Relaxed structures from a DFT study of the step O-H* + SiMe3(NMe2) → O-SiMe3* + HNMe2 on 4H-SiC(0001), with one OH on each top Si atom

They can include metastable forms, forms that only their symmetry keeps from distorting, and reference structures, such as a clean host or a free molecule. Many lattices were held, and may come from another functional. Learned potentials proposed many of the starting structures, and made any amorphous part.

A slab (48 C, 24 H, 12 O and 48 Si atoms), relaxed in r2SCAN+rVV10 with the first 36 atoms held:
132
Lattice="10.6518 0 0 -5.3259 9.2248 0 0 0 21" pbc="T T F"
H 0 0 4.75
H 5.326 0 4.75
H 2.663 1.538 4.75
H 7.989 1.538 4.75
H 0 3.075 4.75
H 5.326 3.075 4.75
H -2.663 4.613 4.75
H 2.663 4.613 4.75
H 0 6.15 4.75
H 5.326 6.15 4.75
H -2.663 7.688 4.75
H 2.663 7.688 4.75
C 0 0 5.848
C 5.326 0 5.848
C 2.663 1.537 5.848
C 7.989 1.537 5.848
C 0 3.075 5.848
C 5.326 3.075 5.848
C -2.663 4.612 5.848
C 2.663 4.612 5.848
C 0 6.15 5.848
C 5.326 6.15 5.848
C -2.663 7.687 5.848
C 2.663 7.687 5.848
Si 3.551 0 6.479
Si 8.877 0 6.479
Si 0.888 1.537 6.479
Si 6.214 1.537 6.479
Si -1.775 3.075 6.479
Si 3.551 3.075 6.479
Si 0.888 4.612 6.479
Si 6.213 4.612 6.479
Si -1.775 6.15 6.479
Si 3.551 6.15 6.479
Si -4.438 7.687 6.479
Si 0.888 7.687 6.479
C 3.551 0.001 8.366
C 8.877 0.001 8.366
C 0.888 1.536 8.366
C 6.214 1.536 8.366
C -1.775 3.076 8.366
C 3.551 3.076 8.366
C 0.888 4.611 8.366
C 6.214 4.611 8.366
C -1.775 6.151 8.366
C 3.551 6.151 8.366
C -4.438 7.686 8.366
C 0.888 7.686 8.366
Si 2.663 1.539 8.995
Si 7.989 1.539 8.995
Si 0 3.073 8.995
Si 5.326 3.073 8.995
Si -2.663 4.614 8.994
Si 2.663 4.614 8.994
Si 0 6.148 8.995
Si 5.326 6.148 8.995
Si -2.663 7.689 8.995
Si 2.663 7.689 8.995
Si -5.326 9.223 8.994
Si 0 9.223 8.994
C 2.664 1.542 10.877
C 7.99 1.542 10.877
C 0.001 3.07 10.877
C 5.327 3.07 10.877
C -2.662 4.617 10.877
C 2.664 4.617 10.877
C 0.001 6.145 10.877
C 5.327 6.145 10.877
C -2.662 7.692 10.877
C 2.664 7.692 10.877
C 0.001 9.22 10.877
C 5.327 9.22 10.877
Si 1.776 0.007 11.511
Si 7.102 0.007 11.511
Si 4.439 1.531 11.511
Si 9.765 1.531 11.511
Si 1.776 3.082 11.511
Si 7.102 3.082 11.511
Si -0.887 4.606 11.511
Si 4.439 4.606 11.511
Si -3.55 6.156 11.511
Si 1.776 6.156 11.511
Si -0.887 7.681 11.511
Si 4.439 7.681 11.511
C 1.782 0.017 13.402
C 7.108 0.017 13.402
C 4.445 1.52 13.402
C 9.771 1.52 13.402
C 1.782 3.092 13.402
C 7.108 3.092 13.402
C -0.881 4.595 13.402
C 4.445 4.595 13.402
C -3.544 6.167 13.402
C 1.782 6.167 13.402
C -0.881 7.67 13.402
C 4.445 7.67 13.402
Si 2.677 1.557 14.01
Si 8.002 1.557 14.011
Si 0.013 3.055 14.011
Si 5.339 3.055 14.011
Si -2.649 4.632 14.01
Si 2.677 4.632 14.011
Si 0.014 6.13 14.011
Si 5.34 6.13 14.011
Si -2.649 7.707 14.011
Si 2.677 7.707 14.011
Si -5.312 9.204 14.011
Si 0.014 9.205 14.011
O 2.779 1.633 15.66
O 8.105 1.634 15.66
O 0.115 2.978 15.66
O 5.441 2.979 15.66
O -2.547 4.709 15.66
O 2.779 4.708 15.66
O 0.115 6.054 15.66
O 5.441 6.053 15.66
O -2.548 7.783 15.66
O 2.779 7.784 15.66
O -5.21 9.128 15.66
O 0.116 9.129 15.66
H 1.98 2.003 16.069
H 7.306 2.004 16.069
H -0.685 2.609 16.068
H 4.641 2.608 16.068
H 1.98 5.078 16.069
H 7.305 5.079 16.068
H -0.684 5.684 16.068
H 4.642 5.683 16.068
H -3.348 8.153 16.068
H 1.98 8.153 16.068
H -0.684 8.759 16.069
H 4.642 8.758 16.068

A slab (48 C, 24 H, 12 O and 48 Si atoms), relaxed in rev-vdW-DF2 with the first 36 atoms held:
132
Lattice="10.6518 0 0 -5.3259 9.2248 0 0 0 21" pbc="T T F"
H 0 0 4.75
H 5.326 0 4.75
H 2.663 1.538 4.75
H 7.989 1.538 4.75
H 0 3.075 4.75
H 5.326 3.075 4.75
H -2.663 4.613 4.75
H 2.663 4.613 4.75
H 0 6.15 4.75
H 5.326 6.15 4.75
H -2.663 7.688 4.75
H 2.663 7.688 4.75
C 0 0 5.848
C 5.326 0 5.848
C 2.663 1.537 5.848
C 7.989 1.537 5.848
C 0 3.075 5.848
C 5.326 3.075 5.848
C -2.663 4.612 5.848
C 2.663 4.612 5.848
C 0 6.15 5.848
C 5.326 6.15 5.848
C -2.663 7.687 5.848
C 2.663 7.687 5.848
Si 3.551 0 6.479
Si 8.877 0 6.479
Si 0.888 1.537 6.479
Si 6.214 1.537 6.479
Si -1.775 3.075 6.479
Si 3.551 3.075 6.479
Si 0.888 4.612 6.479
Si 6.213 4.612 6.479
Si -1.775 6.15 6.479
Si 3.551 6.15 6.479
Si -4.438 7.687 6.479
Si 0.888 7.687 6.479
C 3.551 0.001 8.375
C 8.877 0.001 8.375
C 0.888 1.536 8.375
C 6.214 1.536 8.375
C -1.775 3.076 8.375
C 3.551 3.076 8.375
C 0.888 4.611 8.375
C 6.214 4.611 8.375
C -1.775 6.151 8.375
C 3.551 6.151 8.375
C -4.438 7.686 8.375
C 0.888 7.686 8.375
Si 2.663 1.539 9.011
Si 7.989 1.539 9.011
Si 0 3.073 9.011
Si 5.326 3.073 9.011
Si -2.663 4.614 9.011
Si 2.663 4.614 9.011
Si 0 6.148 9.011
Si 5.326 6.148 9.011
Si -2.663 7.689 9.011
Si 2.663 7.689 9.011
Si -5.326 9.223 9.011
Si 0 9.223 9.011
C 2.663 1.543 10.902
C 7.989 1.543 10.902
C 0 3.07 10.902
C 5.326 3.07 10.902
C -2.663 4.617 10.902
C 2.663 4.617 10.902
C 0 6.145 10.902
C 5.326 6.145 10.902
C -2.663 7.692 10.902
C 2.663 7.692 10.902
C 0 9.22 10.902
C 5.326 9.22 10.902
Si 1.776 0.007 11.542
Si 7.101 0.007 11.542
Si 4.438 1.53 11.543
Si 9.764 1.53 11.543
Si 1.776 3.082 11.543
Si 7.101 3.082 11.543
Si -0.887 4.605 11.542
Si 4.438 4.605 11.542
Si -3.55 6.157 11.542
Si 1.775 6.157 11.542
Si -0.888 7.68 11.542
Si 4.438 7.68 11.542
C 1.781 0.019 13.442
C 7.107 0.019 13.442
C 4.444 1.519 13.443
C 9.77 1.519 13.443
C 1.781 3.094 13.443
C 7.107 3.094 13.443
C -0.882 4.594 13.442
C 4.444 4.594 13.442
C -3.545 6.168 13.442
C 1.781 6.168 13.442
C -0.882 7.669 13.442
C 4.444 7.669 13.442
Si 2.676 1.559 14.059
Si 8.002 1.559 14.059
Si 0.013 3.053 14.059
Si 5.339 3.053 14.059
Si -2.65 4.634 14.059
Si 2.676 4.634 14.059
Si 0.013 6.128 14.059
Si 5.339 6.128 14.058
Si -2.65 7.709 14.059
Si 2.676 7.709 14.059
Si -5.313 9.203 14.059
Si 0.013 9.203 14.059
O 2.784 1.644 15.723
O 8.11 1.644 15.723
O 0.12 2.968 15.723
O 5.446 2.968 15.723
O -2.542 4.72 15.723
O 2.784 4.719 15.723
O 0.121 6.043 15.722
O 5.447 6.042 15.722
O -2.542 7.794 15.722
O 2.784 7.794 15.722
O -5.205 9.117 15.723
O 0.121 9.118 15.723
H 1.973 2.023 16.129
H 7.299 2.024 16.129
H -0.692 2.59 16.128
H 4.634 2.59 16.128
H 1.973 5.098 16.129
H 7.298 5.098 16.128
H -0.691 5.664 16.128
H 4.635 5.664 16.128
H -3.354 8.172 16.128
H 1.972 8.173 16.128
H -0.69 8.739 16.129
H 4.635 8.739 16.128

A slab (48 C, 24 H, 12 O and 48 Si atoms), relaxed in PBEsol with the first 36 atoms held:
132
Lattice="10.6518 0 0 -5.3259 9.2248 0 0 0 21" pbc="T T F"
H 0 0 4.75
H 5.326 0 4.75
H 2.663 1.538 4.75
H 7.989 1.538 4.75
H 0 3.075 4.75
H 5.326 3.075 4.75
H -2.663 4.613 4.75
H 2.663 4.613 4.75
H 0 6.15 4.75
H 5.326 6.15 4.75
H -2.663 7.688 4.75
H 2.663 7.688 4.75
C 0 0 5.848
C 5.326 0 5.848
C 2.663 1.537 5.848
C 7.989 1.537 5.848
C 0 3.075 5.848
C 5.326 3.075 5.848
C -2.663 4.612 5.848
C 2.663 4.612 5.848
C 0 6.15 5.848
C 5.326 6.15 5.848
C -2.663 7.687 5.848
C 2.663 7.687 5.848
Si 3.551 0 6.479
Si 8.877 0 6.479
Si 0.888 1.537 6.479
Si 6.214 1.537 6.479
Si -1.775 3.075 6.479
Si 3.551 3.075 6.479
Si 0.888 4.612 6.479
Si 6.213 4.612 6.479
Si -1.775 6.15 6.479
Si 3.551 6.15 6.479
Si -4.438 7.687 6.479
Si 0.888 7.687 6.479
C 3.551 0.002 8.368
C 8.877 0.002 8.368
C 0.888 1.536 8.368
C 6.214 1.536 8.368
C -1.775 3.077 8.368
C 3.551 3.077 8.368
C 0.888 4.611 8.368
C 6.214 4.611 8.368
C -1.775 6.152 8.368
C 3.551 6.152 8.368
C -4.438 7.686 8.368
C 0.888 7.686 8.368
Si 2.663 1.54 9
Si 7.989 1.54 9
Si 0 3.073 9
Si 5.326 3.073 9
Si -2.663 4.615 9
Si 2.663 4.615 9
Si 0 6.148 9
Si 5.326 6.148 9
Si -2.663 7.69 9
Si 2.663 7.69 9
Si 0 9.222 9
Si 5.326 9.222 9
C 2.663 1.544 10.886
C 7.989 1.544 10.886
C 0 3.069 10.886
C 5.326 3.069 10.886
C -2.663 4.619 10.886
C 2.663 4.619 10.886
C 0 6.143 10.886
C 5.326 6.143 10.886
C -2.663 7.694 10.886
C 2.663 7.694 10.886
C 0 9.218 10.886
C 5.326 9.218 10.886
Si 1.775 0.009 11.522
Si 7.101 0.009 11.522
Si 4.438 1.529 11.522
Si 9.764 1.529 11.522
Si 1.775 3.084 11.522
Si 7.101 3.084 11.522
Si -0.887 4.604 11.522
Si 4.438 4.604 11.522
Si -3.55 6.159 11.522
Si 1.775 6.159 11.522
Si -0.888 7.679 11.522
Si 4.438 7.679 11.522
C 1.783 0.024 13.416
C 7.109 0.024 13.416
C 4.445 1.514 13.416
C 9.771 1.514 13.416
C 1.782 3.099 13.416
C 7.108 3.099 13.416
C -0.88 4.589 13.416
C 4.446 4.589 13.416
C -3.543 6.174 13.416
C 1.783 6.174 13.416
C -0.88 7.664 13.416
C 4.445 7.664 13.416
Si 2.677 1.565 14.027
Si 8.003 1.565 14.027
Si 0.014 3.048 14.027
Si 5.34 3.048 14.027
Si -2.649 4.64 14.027
Si 2.677 4.64 14.027
Si 0.014 6.123 14.027
Si 5.34 6.123 14.027
Si -2.649 7.714 14.027
Si 2.677 7.714 14.027
Si 0.014 9.198 14.027
Si 5.34 9.198 14.027
O 2.779 1.675 15.686
O 8.104 1.675 15.686
O 0.115 2.939 15.686
O 5.441 2.939 15.686
O -2.548 4.749 15.686
O 2.779 4.749 15.686
O 0.115 6.014 15.686
O 5.442 6.014 15.686
O -2.548 7.824 15.686
O 2.779 7.824 15.686
O -5.21 9.088 15.686
O 0.116 9.088 15.686
H 1.961 2.074 16.065
H 7.286 2.074 16.065
H -0.7 2.534 16.064
H 4.625 2.534 16.064
H 1.961 5.15 16.065
H 7.287 5.152 16.065
H -0.701 5.611 16.065
H 4.625 5.61 16.065
H -3.364 8.228 16.065
H 1.962 8.227 16.065
H -0.702 8.687 16.065
H 4.624 8.686 16.065

A slab (51 C, 32 H, 12 O and 49 Si atoms), relaxed in r2SCAN+rVV10 with the first 36 atoms held:
144
Lattice="10.6518 0 0 -5.3259 9.2248 0 0 0 25" pbc="T T F"
H 0 0 4.75
H 5.326 0 4.75
H 2.663 1.538 4.75
H 7.989 1.538 4.75
H 0 3.075 4.75
H 5.326 3.075 4.75
H -2.663 4.613 4.75
H 2.663 4.613 4.75
H 0 6.15 4.75
H 5.326 6.15 4.75
H -2.663 7.688 4.75
H 2.663 7.688 4.75
C 0 0 5.848
C 5.326 0 5.848
C 2.663 1.537 5.848
C 7.989 1.537 5.848
C 0 3.075 5.848
C 5.326 3.075 5.848
C -2.663 4.612 5.848
C 2.663 4.612 5.848
C 0 6.15 5.848
C 5.326 6.15 5.848
C -2.663 7.687 5.848
C 2.663 7.687 5.848
Si 3.551 0 6.479
Si 8.877 0 6.479
Si 0.888 1.537 6.479
Si 6.214 1.537 6.479
Si -1.775 3.075 6.479
Si 3.551 3.075 6.479
Si 0.888 4.612 6.479
Si 6.213 4.612 6.479
Si -1.775 6.15 6.479
Si 3.551 6.15 6.479
Si -4.438 7.687 6.479
Si 0.888 7.687 6.479
C 3.551 0.001 8.366
C 8.878 0.002 8.368
C 0.887 1.535 8.368
C 6.216 1.538 8.366
C -1.775 3.077 8.366
C 3.551 3.073 8.366
C 0.888 4.609 8.365
C 6.211 4.613 8.367
C -1.777 6.152 8.365
C 3.551 6.151 8.366
C -4.439 7.687 8.368
C 0.89 7.687 8.366
Si 5.328 0 8.992
Si 2.662 1.536 8.998
Si 7.991 1.54 8.998
Si 0 3.072 8.997
Si 5.326 3.074 8.996
Si -2.665 4.615 8.993
Si 2.665 4.612 8.992
Si 0 6.148 8.989
Si 5.324 6.151 9
Si -2.664 7.69 8.998
Si 2.666 7.69 8.999
Si 5.326 9.223 9.002
C 2.661 1.537 10.883
C 7.993 1.543 10.882
C 0 3.069 10.883
C 5.326 3.071 10.879
C -2.666 4.617 10.875
C 2.666 4.614 10.872
C 0 6.145 10.865
C 5.324 6.151 10.887
C -2.664 7.694 10.882
C 2.667 7.692 10.884
C 0.002 9.224 10.872
C 5.326 9.221 10.89
Si 1.77 0.005 11.531
Si 7.102 0.008 11.512
Si 4.438 1.531 11.512
Si 9.767 1.527 11.529
Si 1.779 3.08 11.509
Si 7.102 3.08 11.512
Si -0.89 4.609 11.502
Si 4.439 4.608 11.514
Si -3.551 6.156 11.513
Si 1.775 6.151 11.499
Si -0.883 7.683 11.499
Si 4.441 7.688 11.537
C 1.772 0.011 13.434
C 7.106 0.02 13.398
C -0.879 1.521 13.43
C 4.442 1.522 13.403
C 1.785 3.091 13.397
C 7.106 3.09 13.403
C -0.887 4.603 13.389
C 4.446 4.599 13.408
C -3.545 6.165 13.405
C 1.778 6.156 13.377
C -0.872 7.674 13.381
C 4.444 7.682 13.446
Si 2.674 1.557 14.017
Si 7.998 1.555 14.023
Si 0.015 3.072 13.99
Si 5.338 3.056 14.011
Si -2.65 4.628 14.006
Si 2.674 4.635 14.006
Si 0.015 6.134 13.994
Si 5.34 6.135 14.022
Si -2.634 7.7 13.992
Si 2.655 7.697 14.005
Si 0.013 9.208 14.004
Si 5.329 9.216 14.107
O 0.141 3.056 15.634
O 0.111 6.07 15.645
O -2.436 7.73 15.632
O 2.634 7.696 15.637
O 8.071 1.633 15.673
O 2.769 1.661 15.671
O 5.44 2.979 15.663
O -2.541 4.683 15.659
O 2.767 4.712 15.657
O 5.465 6.054 15.674
O 0.091 9.132 15.656
O -5.265 9.201 15.744
H 2.013 2.144 16.044
H 1.985 5.136 16.049
H 1.826 8.076 16.014
H -0.698 8.709 16.036
H 7.255 1.992 16.06
H 4.643 2.596 16.065
H -0.676 2.795 16.085
H 7.29 4.997 16.072
H -0.697 5.72 16.052
H 4.656 5.709 16.086
H -3.22 7.946 16.152
Si 5.257 9.187 17.402
H 3.677 7.277 17.804
H 0.744 2.306 17.946
H -3.791 7.298 17.908
H 2.853 8.837 17.901
H -2.946 8.868 17.943
H -1.028 2.216 17.95
C 3.784 8.313 18.123
C -0.109 1.666 18.174
C -3.89 8.359 18.157
H 3.925 8.329 19.21
H -4.036 8.408 19.241
H -0.109 1.496 19.257

A slab (51 C, 32 H, 12 O and 49 Si atoms), relaxed in rev-vdW-DF2 with the first 36 atoms held:
144
Lattice="10.6518 0 0 -5.3259 9.2248 0 0 0 25" pbc="T T F"
H 0 0 4.75
H 5.326 0 4.75
H 2.663 1.538 4.75
H 7.989 1.538 4.75
H 0 3.075 4.75
H 5.326 3.075 4.75
H -2.663 4.613 4.75
H 2.663 4.613 4.75
H 0 6.15 4.75
H 5.326 6.15 4.75
H -2.663 7.688 4.75
H 2.663 7.688 4.75
C 0 0 5.848
C 5.326 0 5.848
C 2.663 1.537 5.848
C 7.989 1.537 5.848
C 0 3.075 5.848
C 5.326 3.075 5.848
C -2.663 4.612 5.848
C 2.663 4.612 5.848
C 0 6.15 5.848
C 5.326 6.15 5.848
C -2.663 7.687 5.848
C 2.663 7.687 5.848
Si 3.551 0 6.479
Si 8.877 0 6.479
Si 0.888 1.537 6.479
Si 6.214 1.537 6.479
Si -1.775 3.075 6.479
Si 3.551 3.075 6.479
Si 0.888 4.612 6.479
Si 6.213 4.612 6.479
Si -1.775 6.15 6.479
Si 3.551 6.15 6.479
Si -4.438 7.687 6.479
Si 0.888 7.687 6.479
C 3.551 0.001 8.373
C 8.878 0.002 8.376
C 0.887 1.535 8.376
C 6.216 1.538 8.374
C -1.775 3.077 8.374
C 3.55 3.073 8.374
C 0.888 4.609 8.373
C 6.211 4.613 8.375
C -1.777 6.153 8.373
C 3.551 6.151 8.374
C 0.89 7.687 8.373
C 6.212 7.687 8.376
Si 5.327 0 9.007
Si 2.662 1.536 9.012
Si 7.991 1.54 9.012
Si -0.001 3.071 9.012
Si 5.326 3.074 9.01
Si -2.665 4.615 9.008
Si 2.664 4.612 9.007
Si 0 6.148 9.003
Si 5.324 6.151 9.015
Si -2.665 7.691 9.012
Si 2.666 7.69 9.013
Si 5.325 9.223 9.017
C 2.66 1.538 10.905
C 7.993 1.544 10.903
C -0.001 3.067 10.904
C 5.325 3.071 10.9
C -2.666 4.618 10.896
C 2.666 4.614 10.893
C 0 6.144 10.886
C 5.323 6.151 10.91
C -2.665 7.695 10.904
C 2.668 7.693 10.906
C 0.002 9.223 10.893
C 5.325 9.22 10.912
Si 7.101 0.01 11.538
Si 4.437 1.531 11.538
Si 1.778 3.081 11.536
Si 7.101 3.081 11.539
Si -0.89 4.608 11.529
Si 4.439 4.607 11.541
Si -3.552 6.157 11.54
Si 1.775 6.152 11.526
Si -0.883 7.682 11.525
Si 1.769 0.006 11.56
Si 9.766 1.526 11.558
Si 4.44 7.688 11.568
C 7.106 0.024 13.431
C 4.441 1.52 13.437
C 1.785 3.093 13.432
C 7.106 3.093 13.437
C -0.887 4.601 13.423
C 4.446 4.597 13.442
C -3.545 6.168 13.441
C 1.778 6.158 13.411
C -0.872 7.672 13.414
C 1.77 0.014 13.473
C 9.773 1.518 13.468
C 4.444 7.681 13.488
Si 0.014 3.069 14.032
Si -2.65 4.631 14.048
Si 2.674 4.638 14.048
Si 0.015 6.131 14.036
Si -2.634 7.703 14.032
Si 0.013 9.206 14.043
Si 2.674 1.56 14.06
Si 7.997 1.558 14.065
Si 5.337 3.054 14.052
Si 5.34 6.131 14.066
Si 2.652 7.7 14.05
Si 5.329 9.214 14.158
O 8.071 1.65 15.729
O 2.779 1.678 15.728
O 0.143 3.044 15.69
O 5.441 2.961 15.719
O -2.537 4.699 15.715
O 2.775 4.731 15.714
O 5.472 6.029 15.733
O 0.115 6.052 15.701
O -2.423 7.744 15.686
O 2.615 7.714 15.695
O 0.092 9.117 15.711
O -5.253 9.191 15.809
H 7.242 2.021 16.108
H 2.011 2.169 16.096
H 4.633 2.561 16.112
H -0.687 2.764 16.132
H 7.286 5.04 16.121
H 1.985 5.173 16.1
H -0.702 5.68 16.101
H 4.655 5.658 16.135
H 1.792 8.117 16.05
H -0.707 8.672 16.078
H -3.205 8.005 16.207
Si 5.256 9.175 17.485
H 3.69 7.23 17.864
H -1.065 2.212 18.019
H 0.723 2.312 18.038
H -3.749 7.301 17.989
H 2.843 8.791 18.004
H -2.924 8.9 18.022
C 3.789 8.268 18.207
C -3.866 8.369 18.239
C -0.138 1.665 18.258
H -0.15 1.494 19.349
H 3.945 8.263 19.301
H -4.011 8.417 19.332

A slab (51 C, 32 H, 12 O and 49 Si atoms), relaxed in PBEsol with the first 36 atoms held:
144
Lattice="10.6518 0 0 -5.3259 9.2248 0 0 0 25" pbc="T T F"
H 0 0 4.75
H 5.326 0 4.75
H 2.663 1.538 4.75
H 7.989 1.538 4.75
H 0 3.075 4.75
H 5.326 3.075 4.75
H -2.663 4.613 4.75
H 2.663 4.613 4.75
H 0 6.15 4.75
H 5.326 6.15 4.75
H -2.663 7.688 4.75
H 2.663 7.688 4.75
C 0 0 5.848
C 5.326 0 5.848
C 2.663 1.537 5.848
C 7.989 1.537 5.848
C 0 3.075 5.848
C 5.326 3.075 5.848
C -2.663 4.612 5.848
C 2.663 4.612 5.848
C 0 6.15 5.848
C 5.326 6.15 5.848
C -2.663 7.687 5.848
C 2.663 7.687 5.848
Si 3.551 0 6.479
Si 8.877 0 6.479
Si 0.888 1.537 6.479
Si 6.214 1.537 6.479
Si -1.775 3.075 6.479
Si 3.551 3.075 6.479
Si 0.888 4.612 6.479
Si 6.213 4.612 6.479
Si -1.775 6.15 6.479
Si 3.551 6.15 6.479
Si -4.438 7.687 6.479
Si 0.888 7.687 6.479
C 3.551 0.001 8.367
C 8.878 0.002 8.37
C 0.886 1.534 8.371
C 6.216 1.537 8.367
C -1.775 3.078 8.368
C 3.55 3.073 8.367
C 0.888 4.608 8.367
C 6.211 4.613 8.369
C -1.777 6.153 8.367
C 3.551 6.151 8.368
C 0.891 7.686 8.368
C 6.212 7.687 8.371
Si 2.661 1.536 9.001
Si 7.992 1.54 9.002
Si -0.001 3.07 9.002
Si 5.326 3.073 8.997
Si -2.664 4.616 8.997
Si 2.664 4.612 8.995
Si 0 6.147 8.992
Si 5.324 6.151 9.005
Si -2.665 7.691 9
Si 2.667 7.689 9.003
Si 0.002 9.224 8.994
Si 5.325 9.222 9.009
C 2.66 1.538 10.888
C 7.994 1.544 10.888
C -0.002 3.064 10.89
C 5.325 3.069 10.881
C -2.665 4.62 10.88
C 2.665 4.615 10.877
C 0 6.142 10.872
C 5.323 6.15 10.896
C -2.665 7.696 10.887
C 2.668 7.693 10.891
C 0.002 9.221 10.875
C 5.324 9.218 10.901
Si 1.769 0.007 11.541
Si 7.102 0.009 11.517
Si 4.438 1.528 11.514
Si 9.765 1.524 11.544
Si 1.777 3.083 11.516
Si 7.101 3.083 11.517
Si -0.889 4.605 11.512
Si 4.439 4.605 11.518
Si -3.55 6.159 11.52
Si 1.775 6.154 11.508
Si -0.883 7.679 11.504
Si 4.439 7.685 11.555
C 1.771 0.018 13.447
C 7.106 0.025 13.402
C 4.443 1.515 13.405
C 1.786 3.097 13.407
C 7.105 3.099 13.407
C -0.885 4.593 13.401
C 4.446 4.592 13.41
C -3.541 6.174 13.414
C 1.779 6.162 13.389
C -0.872 7.666 13.386
C 9.771 1.513 13.452
C 4.442 7.675 13.474
Si 2.678 1.565 14.023
Si 7.99 1.562 14.031
Si 5.338 3.049 14.014
Si 0.017 3.063 14.012
Si -2.648 4.635 14.017
Si 2.677 4.643 14.014
Si 0.015 6.125 14.007
Si 5.345 6.121 14.033
Si -2.632 7.709 14.005
Si 2.648 7.705 14.035
Si 0.013 9.2 14.007
Si 5.331 9.208 14.13
O 2.785 1.709 15.686
O 8.015 1.672 15.687
O 5.428 2.932 15.677
O 0.165 3.018 15.667
O -2.545 4.731 15.678
O 2.784 4.758 15.674
O 0.098 6.032 15.666
O 5.48 5.965 15.689
O 2.57 7.748 15.677
O -2.422 7.779 15.657
O 0.078 9.089 15.67
O -5.237 9.169 15.774
H 7.171 2.069 16.016
H 2.008 2.211 16.029
H 4.612 2.508 16.037
H 2.005 5.237 16.045
H -0.723 5.632 16.036
H 1.732 8.182 15.975
H -0.724 8.61 15.999
H -0.648 2.705 16.121
H 7.274 5.105 16.051
H 4.667 5.543 16.054
H -3.165 8.173 16.159
Si 5.288 9.152 17.448
H 4.204 6.904 17.702
H 2.457 0.205 17.797
H 9.157 1.944 17.765
H 0.229 2.368 18.074
H -3.357 7.721 18.078
H 3.06 8.215 18.065
C -0.536 1.581 18.172
C 4.108 7.898 18.159
C -3.672 8.774 18.175
H 4.351 7.812 19.234
H -0.691 1.408 19.252
H -3.765 8.97 19.259
